Relaxed crystal structures

CrMn6Ge6 (P6/mmm), relaxed in r2SCAN:
{"group": "P6/mmm", "cell": {"a": 5.096, "c": 8.136}, "sites": [["Cr", "1a", 0, 0, 0], ["Mn", "6i", 0.5, 0, 0.2501], ["Ge", "2c", "1/3", "2/3", 0], ["Ge", "2d", "1/3", "2/3", 0.5], ["Ge", "2e", 0, 0, 0.3283]]}
